Relaxed structures from a DFT study of these cases:
- a 2-atom In cluster on bare TiN(100)
- a single In adatom on bare TiN(100)
- a 3-atom In cluster on bare TiN(100)
- a 4-atom In cluster on bare TiN(100)
- a 5-atom In cluster on bare TiN(100)
- a 6-atom In cluster on bare TiN(100)

They can include metastable forms and reference structures, such as a clean host or a free molecule. Learned potentials proposed many of the starting structures, and made any amorphous part.

A slab (In5N52Ti52), relaxed in r2SCAN+rVV10 with the first 52 atoms held:
109
Lattice="10.77 0 0 0 10.77 0 0 0 24.9" pbc="T T F"
N 0 0 2
Ti 2.071 0.414 2
N 4.142 0.828 2
Ti 6.214 1.243 2
N 8.285 1.657 2
Ti 10.356 2.071 2
N 1.657 2.485 2
Ti 3.728 2.9 2
N 5.799 3.314 2
Ti 7.87 3.728 2
N 9.942 4.142 2
Ti 1.243 4.556 2
N 3.314 4.971 2
Ti 5.385 5.385 2
N 7.456 5.799 2
Ti 9.527 6.214 2
N 0.828 6.628 2
Ti 2.9 7.042 2
N 4.971 7.456 2
Ti 7.042 7.87 2
N 9.113 8.285 2
Ti 0.414 8.699 2
N 2.485 9.113 2
Ti 4.556 9.527 2
N 6.628 9.942 2
Ti 8.699 10.356 2
Ti 0 0 4.112
N 2.071 0.414 4.112
Ti 4.142 0.828 4.112
N 6.214 1.243 4.112
Ti 8.285 1.657 4.112
N 10.356 2.071 4.112
Ti 1.657 2.485 4.112
N 3.728 2.9 4.112
Ti 5.799 3.314 4.112
N 7.87 3.728 4.112
Ti 9.942 4.142 4.112
N 1.243 4.556 4.112
Ti 3.314 4.971 4.112
N 5.385 5.385 4.112
Ti 7.456 5.799 4.112
N 9.527 6.214 4.112
Ti 0.828 6.628 4.112
N 2.9 7.042 4.112
Ti 4.971 7.456 4.112
N 7.042 7.87 4.112
Ti 9.113 8.285 4.112
N 0.414 8.699 4.112
Ti 2.485 9.113 4.112
N 4.556 9.527 4.112
Ti 6.628 9.942 4.112
N 8.699 10.356 4.112
Ti 2.072 0.424 6.228
Ti 6.213 1.245 6.249
Ti 10.356 2.069 6.25
Ti 3.727 2.89 6.228
Ti 7.873 3.728 6.249
Ti 1.237 4.545 6.22
N 3.314 4.97 6.237
Ti 5.397 5.379 6.22
Ti 9.517 6.215 6.228
N 0.827 6.628 6.237
Ti 2.9 7.042 6.207
N 4.972 7.456 6.237
Ti 7.052 7.869 6.228
Ti 0.403 8.704 6.22
N 2.486 9.114 6.237
Ti 4.562 9.539 6.22
Ti 8.696 10.356 6.25
N 0 0.001 6.254
N 4.146 0.83 6.263
N 8.285 1.657 6.26
N 1.653 2.484 6.263
N 5.799 3.313 6.254
N 9.941 4.142 6.254
N 7.457 5.795 6.263
N 9.112 8.289 6.263
N 6.629 9.942 6.254
Ti 3.299 4.978 8.232
Ti 0.835 6.642 8.232
Ti 4.964 7.441 8.232
Ti 2.5 9.106 8.232
Ti 4.109 0.818 8.309
N 6.229 1.244 8.332
Ti 8.285 1.657 8.338
N 10.341 2.07 8.332
Ti 1.69 2.496 8.309
Ti 5.746 3.347 8.274
N 7.872 3.713 8.332
Ti 9.975 4.196 8.273
Ti 7.446 5.832 8.309
Ti 9.123 8.251 8.309
Ti 6.594 9.888 8.273
N 8.697 10.371 8.332
Ti 0.054 10.737 8.273
N 2.087 0.399 8.382
N 3.712 2.915 8.382
N 1.25 4.579 8.364
N 5.362 5.392 8.364
N 9.543 6.229 8.382
N 2.9 7.042 8.376
N 7.027 7.855 8.382
N 0.437 8.692 8.364
N 4.55 9.505 8.364
In 5.959 1.191 10.708
In 10.611 2.125 10.707
In 7.818 3.982 10.708
In 8.752 10.098 10.707
In 8.287 1.654 12.557

A slab (In5N52Ti52), relaxed in RPBE with the first 52 atoms held:
109
Lattice="10.77 0 0 0 10.77 0 0 0 24.9" pbc="T T F"
N 0 0 2
Ti 2.071 0.414 2
N 4.142 0.828 2
Ti 6.214 1.243 2
N 8.285 1.657 2
Ti 10.356 2.071 2
N 1.657 2.485 2
Ti 3.728 2.9 2
N 5.799 3.314 2
Ti 7.87 3.728 2
N 9.942 4.142 2
Ti 1.243 4.556 2
N 3.314 4.971 2
Ti 5.385 5.385 2
N 7.456 5.799 2
Ti 9.527 6.214 2
N 0.828 6.628 2
Ti 2.9 7.042 2
N 4.971 7.456 2
Ti 7.042 7.87 2
N 9.113 8.285 2
Ti 0.414 8.699 2
N 2.485 9.113 2
Ti 4.556 9.527 2
N 6.628 9.942 2
Ti 8.699 10.356 2
Ti 0 0 4.112
N 2.071 0.414 4.112
Ti 4.142 0.828 4.112
N 6.214 1.243 4.112
Ti 8.285 1.657 4.112
N 10.356 2.071 4.112
Ti 1.657 2.485 4.112
N 3.728 2.9 4.112
Ti 5.799 3.314 4.112
N 7.87 3.728 4.112
Ti 9.942 4.142 4.112
N 1.243 4.556 4.112
Ti 3.314 4.971 4.112
N 5.385 5.385 4.112
Ti 7.456 5.799 4.112
N 9.527 6.214 4.112
Ti 0.828 6.628 4.112
N 2.9 7.042 4.112
Ti 4.971 7.456 4.112
N 7.042 7.87 4.112
Ti 9.113 8.285 4.112
N 0.414 8.699 4.112
Ti 2.485 9.113 4.112
N 4.556 9.527 4.112
Ti 6.628 9.942 4.112
N 8.699 10.356 4.112
N 10.767 0.002 6.298
Ti 2.069 0.412 6.272
N 4.145 0.827 6.296
Ti 6.219 1.239 6.298
N 8.286 1.657 6.298
Ti 10.348 2.067 6.306
N 1.653 2.483 6.288
Ti 3.728 2.895 6.257
N 5.801 3.311 6.291
Ti 7.87 3.73 6.267
N 9.94 4.142 6.293
Ti 1.239 4.553 6.254
N 3.313 4.969 6.271
Ti 5.388 5.387 6.265
N 7.456 5.802 6.292
Ti 9.524 6.216 6.263
N 0.83 6.628 6.273
Ti 2.905 7.046 6.26
N 4.973 7.459 6.295
Ti 7.041 7.875 6.295
N 9.111 8.285 6.295
Ti 0.414 8.702 6.269
N 2.49 9.113 6.293
Ti 4.559 9.528 6.292
N 6.627 9.941 6.302
Ti 8.701 10.355 6.289
Ti 4.112 0.85 8.345
Ti 1.677 2.49 8.322
Ti 5.787 3.346 8.332
Ti 9.94 4.176 8.332
Ti 3.307 4.965 8.295
Ti 7.459 5.776 8.334
Ti 0.841 6.625 8.298
Ti 4.949 7.418 8.341
Ti 9.149 8.254 8.347
Ti 2.463 9.104 8.343
Ti 8.271 1.694 8.359
N 1.249 4.565 8.448
N 4.556 9.523 8.429
Ti 6.629 9.938 8.381
N 8.705 10.357 8.425
Ti 0.037 10.751 8.354
N 2.072 0.417 8.46
N 6.209 1.249 8.452
N 10.356 2.073 8.465
N 3.711 2.91 8.462
N 7.863 3.748 8.455
N 5.374 5.377 8.471
N 9.542 6.205 8.469
N 2.894 7.023 8.455
N 7.047 7.868 8.455
N 0.432 8.685 8.474
In 4.336 9.512 10.925
In 8.823 10.302 10.905
In 6.175 1.344 10.968
In 10.416 2.224 10.971
In 7.015 7.756 10.994

A slab (In5N52Ti52), relaxed in PBEsol with the first 52 atoms held:
109
Lattice="10.77 0 0 0 10.77 0 0 0 24.9" pbc="T T F"
N 0 0 2
Ti 2.071 0.414 2
N 4.142 0.828 2
Ti 6.214 1.243 2
N 8.285 1.657 2
Ti 10.356 2.071 2
N 1.657 2.485 2
Ti 3.728 2.9 2
N 5.799 3.314 2
Ti 7.87 3.728 2
N 9.942 4.142 2
Ti 1.243 4.556 2
N 3.314 4.971 2
Ti 5.385 5.385 2
N 7.456 5.799 2
Ti 9.527 6.214 2
N 0.828 6.628 2
Ti 2.9 7.042 2
N 4.971 7.456 2
Ti 7.042 7.87 2
N 9.113 8.285 2
Ti 0.414 8.699 2
N 2.485 9.113 2
Ti 4.556 9.527 2
N 6.628 9.942 2
Ti 8.699 10.356 2
Ti 0 0 4.112
N 2.071 0.414 4.112
Ti 4.142 0.828 4.112
N 6.214 1.243 4.112
Ti 8.285 1.657 4.112
N 10.356 2.071 4.112
Ti 1.657 2.485 4.112
N 3.728 2.9 4.112
Ti 5.799 3.314 4.112
N 7.87 3.728 4.112
Ti 9.942 4.142 4.112
N 1.243 4.556 4.112
Ti 3.314 4.971 4.112
N 5.385 5.385 4.112
Ti 7.456 5.799 4.112
N 9.527 6.214 4.112
Ti 0.828 6.628 4.112
N 2.9 7.042 4.112
Ti 4.971 7.456 4.112
N 7.042 7.87 4.112
Ti 9.113 8.285 4.112
N 0.414 8.699 4.112
Ti 2.485 9.113 4.112
N 4.556 9.527 4.112
Ti 6.628 9.942 4.112
N 8.699 10.356 4.112
N -0.001 0.001 6.234
Ti 2.069 0.411 6.208
N 4.143 0.828 6.233
Ti 6.217 1.242 6.229
N 8.286 1.659 6.229
Ti 10.349 2.067 6.241
N 1.654 2.483 6.23
Ti 3.728 2.896 6.195
N 5.8 3.314 6.232
Ti 7.87 3.733 6.204
N 9.94 4.143 6.234
Ti 1.238 4.551 6.193
N 3.313 4.969 6.216
Ti 5.39 5.387 6.202
N 7.456 5.801 6.234
Ti 9.522 6.214 6.201
N 0.83 6.627 6.218
Ti 2.905 7.047 6.198
N 4.972 7.457 6.233
Ti 7.041 7.873 6.23
N 9.113 8.284 6.232
Ti 0.416 8.701 6.204
N 2.489 9.112 6.233
Ti 4.557 9.528 6.225
N 6.627 9.942 6.226
Ti 8.704 10.356 6.221
Ti 4.102 0.854 8.239
Ti 8.267 1.707 8.242
Ti 1.678 2.49 8.226
Ti 5.784 3.349 8.233
Ti 9.939 4.18 8.233
Ti 3.305 4.963 8.196
Ti 7.459 5.774 8.237
Ti 0.843 6.625 8.199
Ti 4.944 7.409 8.236
Ti 9.16 8.249 8.238
Ti 2.462 9.104 8.242
Ti 6.629 9.941 8.246
Ti 0.046 10.743 8.244
N 2.072 0.415 8.345
N 6.208 1.245 8.317
N 10.352 2.067 8.328
N 3.708 2.91 8.346
N 7.862 3.75 8.342
N 1.249 4.564 8.335
N 2.895 7.021 8.34
N 7.048 7.876 8.321
N 4.562 9.524 8.3
N 8.705 10.359 8.299
N 5.373 5.378 8.355
N 9.545 6.206 8.352
N 0.434 8.683 8.358
In 8.758 10.345 10.647
In 6.167 1.337 10.696
In 10.401 2.163 10.694
In 7.039 7.791 10.709
In 4.442 9.52 10.66

A slab (In5N52Ti52), relaxed in RPBE with the first 52 atoms held:
109
Lattice="10.77 0 0 0 10.77 0 0 0 24.9" pbc="T T F"
N 0 0 2
Ti 2.071 0.414 2
N 4.142 0.828 2
Ti 6.214 1.243 2
N 8.285 1.657 2
Ti 10.356 2.071 2
N 1.657 2.485 2
Ti 3.728 2.9 2
N 5.799 3.314 2
Ti 7.87 3.728 2
N 9.942 4.142 2
Ti 1.243 4.556 2
N 3.314 4.971 2
Ti 5.385 5.385 2
N 7.456 5.799 2
Ti 9.527 6.214 2
N 0.828 6.628 2
Ti 2.9 7.042 2
N 4.971 7.456 2
Ti 7.042 7.87 2
N 9.113 8.285 2
Ti 0.414 8.699 2
N 2.485 9.113 2
Ti 4.556 9.527 2
N 6.628 9.942 2
Ti 8.699 10.356 2
Ti 0 0 4.112
N 2.071 0.414 4.112
Ti 4.142 0.828 4.112
N 6.214 1.243 4.112
Ti 8.285 1.657 4.112
N 10.356 2.071 4.112
Ti 1.657 2.485 4.112
N 3.728 2.9 4.112
Ti 5.799 3.314 4.112
N 7.87 3.728 4.112
Ti 9.942 4.142 4.112
N 1.243 4.556 4.112
Ti 3.314 4.971 4.112
N 5.385 5.385 4.112
Ti 7.456 5.799 4.112
N 9.527 6.214 4.112
Ti 0.828 6.628 4.112
N 2.9 7.042 4.112
Ti 4.971 7.456 4.112
N 7.042 7.87 4.112
Ti 9.113 8.285 4.112
N 0.414 8.699 4.112
Ti 2.485 9.113 4.112
N 4.556 9.527 4.112
Ti 6.628 9.942 4.112
N 8.699 10.356 4.112
Ti 2.9 7.042 6.249
N -0.001 0.001 6.297
Ti 2.072 0.422 6.272
N 4.146 0.83 6.301
Ti 6.213 1.245 6.294
N 8.285 1.657 6.305
Ti 10.357 2.069 6.295
N 1.653 2.484 6.301
Ti 3.727 2.892 6.272
N 5.8 3.313 6.296
Ti 7.872 3.729 6.295
N 9.94 4.142 6.296
Ti 1.238 4.548 6.264
N 3.314 4.97 6.274
Ti 5.394 5.381 6.264
N 7.457 5.795 6.301
Ti 9.52 6.215 6.272
N 0.828 6.628 6.274
N 4.971 7.456 6.274
Ti 7.049 7.869 6.272
N 9.112 8.289 6.301
Ti 0.406 8.703 6.264
N 2.486 9.114 6.274
Ti 4.561 9.536 6.264
N 6.629 9.942 6.296
Ti 8.697 10.355 6.295
Ti 5.755 3.343 8.34
Ti 9.97 4.187 8.34
Ti 3.301 4.976 8.297
Ti 0.834 6.64 8.297
Ti 4.965 7.444 8.297
Ti 2.498 9.108 8.297
Ti 6.599 9.897 8.341
Ti 0.045 10.741 8.34
Ti 4.114 0.821 8.369
N 6.225 1.244 8.431
Ti 8.285 1.657 8.399
N 10.345 2.07 8.432
Ti 1.686 2.493 8.368
N 7.872 3.718 8.432
Ti 7.448 5.828 8.368
Ti 9.121 8.256 8.369
N 8.698 10.366 8.431
N 2.085 0.4 8.471
N 3.715 2.914 8.471
N 1.25 4.577 8.452
N 5.365 5.393 8.452
N 9.542 6.227 8.471
N 2.9 7.042 8.464
N 7.027 7.857 8.471
N 0.434 8.692 8.452
N 4.549 9.507 8.452
In 5.91 1.181 10.923
In 10.651 2.129 10.928
In 7.806 4.042 10.926
In 8.757 10.041 10.926
In 8.275 1.658 12.899

A slab (In5N52Ti52), relaxed in PBEsol with the first 52 atoms held:
109
Lattice="10.77 0 0 0 10.77 0 0 0 24.9" pbc="T T F"
N 0 0 2
Ti 2.071 0.414 2
N 4.142 0.828 2
Ti 6.214 1.243 2
N 8.285 1.657 2
Ti 10.356 2.071 2
N 1.657 2.485 2
Ti 3.728 2.9 2
N 5.799 3.314 2
Ti 7.87 3.728 2
N 9.942 4.142 2
Ti 1.243 4.556 2
N 3.314 4.971 2
Ti 5.385 5.385 2
N 7.456 5.799 2
Ti 9.527 6.214 2
N 0.828 6.628 2
Ti 2.9 7.042 2
N 4.971 7.456 2
Ti 7.042 7.87 2
N 9.113 8.285 2
Ti 0.414 8.699 2
N 2.485 9.113 2
Ti 4.556 9.527 2
N 6.628 9.942 2
Ti 8.699 10.356 2
Ti 0 0 4.112
N 2.071 0.414 4.112
Ti 4.142 0.828 4.112
N 6.214 1.243 4.112
Ti 8.285 1.657 4.112
N 10.356 2.071 4.112
Ti 1.657 2.485 4.112
N 3.728 2.9 4.112
Ti 5.799 3.314 4.112
N 7.87 3.728 4.112
Ti 9.942 4.142 4.112
N 1.243 4.556 4.112
Ti 3.314 4.971 4.112
N 5.385 5.385 4.112
Ti 7.456 5.799 4.112
N 9.527 6.214 4.112
Ti 0.828 6.628 4.112
N 2.9 7.042 4.112
Ti 4.971 7.456 4.112
N 7.042 7.87 4.112
Ti 9.113 8.285 4.112
N 0.414 8.699 4.112
Ti 2.485 9.113 4.112
N 4.556 9.527 4.112
Ti 6.628 9.942 4.112
N 8.699 10.356 4.112
N 0 0 6.233
Ti 2.072 0.423 6.207
N 4.145 0.829 6.239
Ti 6.213 1.245 6.228
N 8.285 1.657 6.232
Ti 10.356 2.069 6.229
N 1.655 2.485 6.239
Ti 3.728 2.891 6.206
N 5.799 3.314 6.233
Ti 7.873 3.728 6.228
N 9.941 4.142 6.233
Ti 1.238 4.546 6.2
N 3.314 4.97 6.217
Ti 5.395 5.38 6.2
N 7.457 5.797 6.239
Ti 9.518 6.214 6.206
N 0.828 6.628 6.217
Ti 2.9 7.042 6.187
N 4.971 7.456 6.217
Ti 7.051 7.87 6.206
N 9.112 8.287 6.239
Ti 0.404 8.703 6.2
N 2.485 9.114 6.217
Ti 4.561 9.538 6.2
N 6.628 9.942 6.233
Ti 8.696 10.355 6.229
Ti 5.746 3.348 8.233
Ti 9.975 4.196 8.233
Ti 3.3 4.977 8.196
Ti 0.835 6.641 8.196
Ti 4.964 7.442 8.196
Ti 2.499 9.107 8.196
Ti 6.594 9.888 8.233
Ti 0.053 10.736 8.233
Ti 4.107 0.819 8.257
N 6.227 1.244 8.305
Ti 8.284 1.657 8.278
N 10.342 2.07 8.305
Ti 1.692 2.495 8.258
N 7.872 3.715 8.305
N 1.251 4.578 8.338
N 5.363 5.393 8.338
Ti 7.446 5.834 8.258
N 2.9 7.042 8.345
Ti 9.123 8.25 8.258
N 0.436 8.691 8.338
N 4.548 9.506 8.338
N 8.697 10.369 8.305
N 2.086 0.399 8.355
N 3.713 2.915 8.355
N 9.543 6.229 8.355
N 7.027 7.856 8.355
In 5.977 1.197 10.657
In 10.592 2.118 10.658
In 7.824 3.964 10.657
In 8.745 10.119 10.657
In 8.285 1.657 12.534

A slab (In6N52Ti52), relaxed in r2SCAN+rVV10 with the first 52 atoms held:
110
Lattice="10.77 0 0 0 10.77 0 0 0 24.9" pbc="T T F"
N 0 0 2
Ti 2.071 0.414 2
N 4.142 0.828 2
Ti 6.214 1.243 2
N 8.285 1.657 2
Ti 10.356 2.071 2
N 1.657 2.485 2
Ti 3.728 2.9 2
N 5.799 3.314 2
Ti 7.87 3.728 2
N 9.942 4.142 2
Ti 1.243 4.556 2
N 3.314 4.971 2
Ti 5.385 5.385 2
N 7.456 5.799 2
Ti 9.527 6.214 2
N 0.828 6.628 2
Ti 2.9 7.042 2
N 4.971 7.456 2
Ti 7.042 7.87 2
N 9.113 8.285 2
Ti 0.414 8.699 2
N 2.485 9.113 2
Ti 4.556 9.527 2
N 6.628 9.942 2
Ti 8.699 10.356 2
Ti 0 0 4.112
N 2.071 0.414 4.112
Ti 4.142 0.828 4.112
N 6.214 1.243 4.112
Ti 8.285 1.657 4.112
N 10.356 2.071 4.112
Ti 1.657 2.485 4.112
N 3.728 2.9 4.112
Ti 5.799 3.314 4.112
N 7.87 3.728 4.112
Ti 9.942 4.142 4.112
N 1.243 4.556 4.112
Ti 3.314 4.971 4.112
N 5.385 5.385 4.112
Ti 7.456 5.799 4.112
N 9.527 6.214 4.112
Ti 0.828 6.628 4.112
N 2.9 7.042 4.112
Ti 4.971 7.456 4.112
N 7.042 7.87 4.112
Ti 9.113 8.285 4.112
N 0.414 8.699 4.112
Ti 2.485 9.113 4.112
N 4.556 9.527 4.112
Ti 6.628 9.942 4.112
N 8.699 10.356 4.112
Ti 2.067 0.412 6.228
Ti 6.214 1.243 6.247
Ti 3.727 2.902 6.216
Ti 7.87 3.732 6.223
Ti 1.243 4.556 6.215
Ti 5.386 5.381 6.224
Ti 9.528 6.211 6.216
N 4.971 7.455 6.25
Ti 7.041 7.87 6.248
Ti 0.419 8.701 6.228
Ti 4.553 9.526 6.231
Ti 8.703 10.357 6.232
N 10.767 0.004 6.251
N 4.142 0.828 6.253
N 8.285 1.658 6.25
Ti 10.348 2.069 6.26
N 1.654 2.483 6.25
N 5.798 3.312 6.252
N 9.941 4.142 6.255
N 3.314 4.971 6.255
N 7.457 5.801 6.252
N 0.832 6.63 6.25
Ti 2.908 7.044 6.26
N 9.114 8.285 6.253
N 2.489 9.109 6.251
N 6.628 9.942 6.253
Ti 4.102 0.86 8.277
Ti 8.264 1.705 8.281
Ti 1.674 2.488 8.266
Ti 5.789 3.344 8.276
Ti 9.943 4.175 8.275
N 1.243 4.556 8.347
Ti 3.313 4.938 8.275
Ti 7.467 5.769 8.276
Ti 0.812 6.625 8.266
Ti 4.991 7.409 8.28
Ti 9.153 8.253 8.277
Ti 2.452 9.136 8.286
N 4.559 9.523 8.319
Ti 6.628 9.942 8.29
N 8.697 10.36 8.32
Ti 0.034 10.747 8.287
N 2.067 0.418 8.373
N 6.203 1.241 8.36
N 10.349 2.067 8.357
N 3.709 2.908 8.384
N 7.862 3.741 8.368
N 5.394 5.372 8.368
N 9.546 6.205 8.385
N 2.906 7.046 8.358
N 7.052 7.872 8.361
N 0.42 8.695 8.373
In 10.401 2.164 10.742
In 2.855 6.948 10.744
In 4.463 9.541 10.683
In 8.791 10.342 10.683
In 6.168 1.36 10.79
In 7.084 7.754 10.79

A slab (In6N52Ti52), relaxed in r2SCAN+rVV10 with the first 52 atoms held:
110
Lattice="10.77 0 0 0 10.77 0 0 0 24.9" pbc="T T F"
N 0 0 2
Ti 2.071 0.414 2
N 4.142 0.828 2
Ti 6.214 1.243 2
N 8.285 1.657 2
Ti 10.356 2.071 2
N 1.657 2.485 2
Ti 3.728 2.9 2
N 5.799 3.314 2
Ti 7.87 3.728 2
N 9.942 4.142 2
Ti 1.243 4.556 2
N 3.314 4.971 2
Ti 5.385 5.385 2
N 7.456 5.799 2
Ti 9.527 6.214 2
N 0.828 6.628 2
Ti 2.9 7.042 2
N 4.971 7.456 2
Ti 7.042 7.87 2
N 9.113 8.285 2
Ti 0.414 8.699 2
N 2.485 9.113 2
Ti 4.556 9.527 2
N 6.628 9.942 2
Ti 8.699 10.356 2
Ti 0 0 4.112
N 2.071 0.414 4.112
Ti 4.142 0.828 4.112
N 6.214 1.243 4.112
Ti 8.285 1.657 4.112
N 10.356 2.071 4.112
Ti 1.657 2.485 4.112
N 3.728 2.9 4.112
Ti 5.799 3.314 4.112
N 7.87 3.728 4.112
Ti 9.942 4.142 4.112
N 1.243 4.556 4.112
Ti 3.314 4.971 4.112
N 5.385 5.385 4.112
Ti 7.456 5.799 4.112
N 9.527 6.214 4.112
Ti 0.828 6.628 4.112
N 2.9 7.042 4.112
Ti 4.971 7.456 4.112
N 7.042 7.87 4.112
Ti 9.113 8.285 4.112
N 0.414 8.699 4.112
Ti 2.485 9.113 4.112
N 4.556 9.527 4.112
Ti 6.628 9.942 4.112
N 8.699 10.356 4.112
Ti 2.075 0.411 6.242
N 8.283 1.657 6.247
Ti 10.352 2.07 6.215
Ti 3.729 2.905 6.22
Ti 1.24 4.559 6.216
Ti 5.385 5.386 6.221
Ti 9.527 6.208 6.22
Ti 2.9 7.048 6.25
Ti 7.042 7.869 6.221
Ti 0.416 8.695 6.239
N 2.486 9.114 6.25
Ti 4.561 9.531 6.242
Ti 8.7 10.354 6.221
N 0.004 10.767 6.249
N 4.143 0.831 6.256
Ti 6.213 1.246 6.252
N 1.657 2.484 6.252
N 5.8 3.317 6.253
Ti 7.865 3.723 6.256
N 9.938 4.137 6.251
N 3.312 4.976 6.25
N 7.456 5.797 6.253
N 0.828 6.628 6.251
N 4.971 7.458 6.253
N 9.117 8.282 6.253
N 6.627 9.943 6.253
Ti 10.744 0.019 8.275
N 2.069 0.416 8.339
Ti 4.126 0.88 8.29
N 6.217 1.246 8.337
Ti 8.329 1.626 8.276
Ti 1.646 2.516 8.273
Ti 5.756 3.359 8.286
N 7.86 3.716 8.347
Ti 9.961 4.13 8.273
Ti 3.308 4.955 8.272
Ti 7.46 5.823 8.273
Ti 0.798 6.585 8.271
Ti 5.011 7.428 8.28
Ti 9.091 8.275 8.284
N 0.422 8.692 8.32
Ti 2.483 9.115 8.292
N 4.566 9.539 8.344
Ti 6.676 9.912 8.28
N 10.352 2.067 8.355
N 3.718 2.923 8.371
N 1.228 4.551 8.387
N 5.38 5.389 8.361
N 9.527 6.199 8.351
N 2.903 7.052 8.357
N 7.059 7.86 8.396
N 8.709 10.352 8.361
In 1.977 0.507 10.739
In 6.314 1.277 10.679
In 7.944 3.818 10.731
In 0.265 8.677 10.696
In 4.58 9.542 10.733
In 2.894 6.946 10.773

A slab (In6N52Ti52), relaxed in r2SCAN+rVV10 with the first 52 atoms held:
110
Lattice="10.77 0 0 0 10.77 0 0 0 24.9" pbc="T T F"
N 0 0 2
Ti 2.071 0.414 2
N 4.142 0.828 2
Ti 6.214 1.243 2
N 8.285 1.657 2
Ti 10.356 2.071 2
N 1.657 2.485 2
Ti 3.728 2.9 2
N 5.799 3.314 2
Ti 7.87 3.728 2
N 9.942 4.142 2
Ti 1.243 4.556 2
N 3.314 4.971 2
Ti 5.385 5.385 2
N 7.456 5.799 2
Ti 9.527 6.214 2
N 0.828 6.628 2
Ti 2.9 7.042 2
N 4.971 7.456 2
Ti 7.042 7.87 2
N 9.113 8.285 2
Ti 0.414 8.699 2
N 2.485 9.113 2
Ti 4.556 9.527 2
N 6.628 9.942 2
Ti 8.699 10.356 2
Ti 0 0 4.112
N 2.071 0.414 4.112
Ti 4.142 0.828 4.112
N 6.214 1.243 4.112
Ti 8.285 1.657 4.112
N 10.356 2.071 4.112
Ti 1.657 2.485 4.112
N 3.728 2.9 4.112
Ti 5.799 3.314 4.112
N 7.87 3.728 4.112
Ti 9.942 4.142 4.112
N 1.243 4.556 4.112
Ti 3.314 4.971 4.112
N 5.385 5.385 4.112
Ti 7.456 5.799 4.112
N 9.527 6.214 4.112
Ti 0.828 6.628 4.112
N 2.9 7.042 4.112
Ti 4.971 7.456 4.112
N 7.042 7.87 4.112
Ti 9.113 8.285 4.112
N 0.414 8.699 4.112
Ti 2.485 9.113 4.112
N 4.556 9.527 4.112
Ti 6.628 9.942 4.112
N 8.699 10.356 4.112
Ti 2.07 0.411 6.24
Ti 6.218 1.248 6.229
Ti 3.731 2.896 6.243
Ti 7.868 3.718 6.223
Ti 1.242 4.556 6.241
Ti 5.382 5.38 6.213
N 7.456 5.799 6.236
Ti 9.536 6.207 6.216
Ti 2.892 7.045 6.231
Ti 7.036 7.876 6.209
N 9.114 8.285 6.236
Ti 0.423 8.695 6.23
Ti 8.699 10.366 6.222
N 0.001 -0.001 6.254
N 4.144 0.827 6.252
N 8.289 1.657 6.263
Ti 10.355 2.072 6.252
N 1.658 2.486 6.261
N 5.796 3.313 6.259
N 9.941 4.141 6.253
N 3.312 4.97 6.252
N 0.828 6.622 6.257
N 4.968 7.458 6.251
N 2.487 9.116 6.256
Ti 4.55 9.533 6.261
N 6.627 9.943 6.254
Ti 7.444 5.807 8.232
Ti 9.112 8.267 8.234
N 2.072 0.421 8.334
Ti 4.194 0.842 8.279
Ti 8.255 1.657 8.31
N 10.374 2.067 8.34
Ti 1.655 2.487 8.332
N 3.716 2.901 8.342
Ti 5.832 3.329 8.305
Ti 9.889 4.176 8.271
N 1.244 4.539 8.326
Ti 3.341 5.012 8.27
Ti 0.82 6.65 8.307
Ti 4.977 7.437 8.266
Ti 2.461 9.068 8.302
N 4.554 9.53 8.348
Ti 6.671 9.942 8.275
Ti 10.735 10.722 8.273
N 6.236 1.247 8.366
N 7.859 3.746 8.378
N 5.393 5.408 8.368
N 9.503 6.217 8.36
N 2.902 7.041 8.367
N 7.052 7.864 8.353
N 0.398 8.679 8.387
N 8.694 10.336 8.377
In 2.1 0.23 10.709
In 10.042 2.085 10.742
In 1.177 4.823 10.704
In 4.687 9.464 10.717
In 4.008 2.965 10.75
In 1.632 2.48 12.569
